Relaxed crystal structures

Ho3N2Se (P63/mmc), relaxed in r2SCAN:
{"group": "P6_3/mmc", "cell": {"a": 3.559, "c": 18.522}, "sites": [["Ho", "2a", 0, 0, 0], ["Ho", "4f", "1/3", "2/3", 0.1421], ["N", "4f", "1/3", "2/3", 0.5775], ["Se", "2b", 0, 0, 0.25]]}

Cu3SeBr2 (Imm2), relaxed in r2SCAN:
{"group": "Imm2", "cell": {"a": 3.818, "b": 11.987, "c": 5.773}, "sites": [["Cu", "2a", 0, 0, 0], ["Cu", "4d", 0, 0.3448, 0.0341], ["Se", "2b", 0, 0.5, 0.2685], ["Br", "4d", 0, 0.1683, 0.263]]}

Lu3P2Se (P-3m1), relaxed in r2SCAN:
{"group": "P-3m1", "cell": {"a": 3.916, "c": 9.673}, "sites": [["Lu", "1a", 0, 0, 0], ["Lu", "2d", "1/3", "2/3", 0.3128], ["P", "2d", "1/3", "2/3", 0.836], ["Se", "1b", 0, 0, 0.5]]}

La3As2Se (Immm), relaxed in r2SCAN:
{"group": "Immm", "cell": {"a": 4.361, "b": 6.164, "c": 13.09}, "sites": [["La", "2a", 0, 0, 0], ["La", "4i", 0, 0, 0.3285], ["As", "4j", 0.5, 0, 0.1656], ["Se", "2d", 0.5, 0, 0.5]]}

Lu3Sb2Se (P-3m1), relaxed in r2SCAN:
{"group": "P-3m1", "cell": {"a": 4.2, "c": 10.224}, "sites": [["Lu", "1a", 0, 0, 0], ["Lu", "2d", "1/3", "2/3", 0.3428], ["Sb", "2d", "1/3", "2/3", 0.8261], ["Se", "1b", 0, 0, 0.5]]}

Lu3Sb2Se (Immm), relaxed in r2SCAN:
{"group": "Immm", "cell": {"a": 4.195, "b": 5.943, "c": 12.555}, "sites": [["Lu", "2a", 0, 0, 0], ["Lu", "4i", 0, 0, 0.3389], ["Sb", "4j", 0.5, 0, 0.1684], ["Se", "2d", 0.5, 0, 0.5]]}

La3Bi2Se (P-3m1), relaxed in r2SCAN:
{"group": "P-3m1", "cell": {"a": 4.588, "c": 11.193}, "sites": [["La", "1a", 0, 0, 0], ["La", "2d", "1/3", "2/3", 0.3477], ["Bi", "2d", "1/3", "2/3", 0.8246], ["Se", "1b", 0, 0, 0.5]]}

Sn3Te2Se (P-3m1), relaxed in r2SCAN:
{"group": "P-3m1", "cell": {"a": 4.424, "c": 10.782}, "sites": [["Sn", "1a", 0, 0, 0], ["Sn", "2d", "1/3", "2/3", 0.3479], ["Te", "2d", "1/3", "2/3", 0.8261], ["Se", "1b", 0, 0, 0.5]]}
